Relaxed structures: R-3m CaCN2(01-12) on P63mc GaN(11-20)

3 cells of CaCN2(01-12) on 2 of GaN(11-20), with [01-1-1] along [0001]; the film is strained by +0.2% and −3.6% in the plane and +3.5% along its normal. The learned potential PET-MAD placed the film on the substrate, for up to three pairs of terminations. DFT then relaxed up to 6 Å on each side of the interface, with the rest of the substrate held and the rest of the film rigid, and the same atoms of each slab alone.

The strained slab of R-3m CaCN2(01-12) alone (21 C, 21 Ca and 42 N atoms), relaxed in r2SCAN+rVV10:
84
Lattice="5.1828 0 0 0 11.0241 0 0 0 32" pbc="T T F"
N 0.476 1.643 6.54
N 0.476 5.318 6.54
N 0.476 8.992 6.54
C 4.547 1.643 7.036
C 4.547 5.318 7.036
C 4.547 8.992 7.036
Ca 1.879 3.481 7.076
Ca 1.879 7.155 7.076
Ca 1.879 10.83 7.076
N 3.413 1.644 7.536
N 3.413 5.318 7.536
N 3.413 8.993 7.536
N 1.531 3.481 9.438
N 1.531 7.155 9.438
N 1.531 10.83 9.438
Ca 3.047 1.646 9.975
C 0.449 3.484 10.015
Ca 3.047 5.321 9.975
C 0.449 7.158 10.015
Ca 3.047 8.995 9.975
C 0.449 10.833 10.015
N 4.548 3.487 10.59
N 4.548 7.162 10.59
N 4.548 10.837 10.59
N 2.547 1.604 12.371
N 2.547 5.279 12.371
N 2.547 8.953 12.371
C 1.485 1.69 12.977
Ca 4.077 3.524 12.976
C 1.485 5.365 12.977
Ca 4.077 7.199 12.976
C 1.485 9.04 12.977
Ca 4.077 10.873 12.976
N 0.425 1.773 13.584
N 0.425 5.447 13.584
N 0.425 9.122 13.584
N 3.751 3.441 15.394
N 3.751 7.116 15.394
N 3.751 10.791 15.394
Ca 0.099 1.687 15.999
C 2.69 3.528 16
Ca 0.099 5.362 15.999
C 2.69 7.202 16
Ca 0.099 9.036 15.999
C 2.69 10.877 16
N 1.629 3.61 16.607
N 1.629 7.285 16.607
N 1.629 10.959 16.607
N 4.955 1.604 18.417
N 4.955 5.279 18.417
N 4.955 8.953 18.417
C 3.894 1.69 19.023
Ca 1.303 3.524 19.022
C 3.894 5.365 19.023
Ca 1.303 7.199 19.022
C 3.894 9.04 19.023
Ca 1.303 10.873 19.022
N 2.833 1.773 19.63
N 2.833 5.447 19.63
N 2.833 9.122 19.63
N 0.827 3.56 21.417
N 0.827 7.234 21.417
N 0.827 10.909 21.417
Ca 2.333 1.724 22.036
C 4.929 3.563 21.993
Ca 2.333 5.398 22.036
C 4.929 7.237 21.993
Ca 2.333 9.073 22.036
C 4.929 10.912 21.993
N 3.851 3.561 22.572
N 3.851 7.236 22.572
N 3.851 10.91 22.572
N 1.955 1.723 24.492
N 1.955 5.397 24.492
N 1.955 9.072 24.492
Ca 3.493 3.558 24.937
Ca 3.493 7.233 24.937
Ca 3.493 10.907 24.937
C 0.826 1.722 25.003
C 0.826 5.397 25.003
C 0.826 9.072 25.003
N 4.899 1.72 25.498
N 4.899 5.394 25.498
N 4.899 9.069 25.498
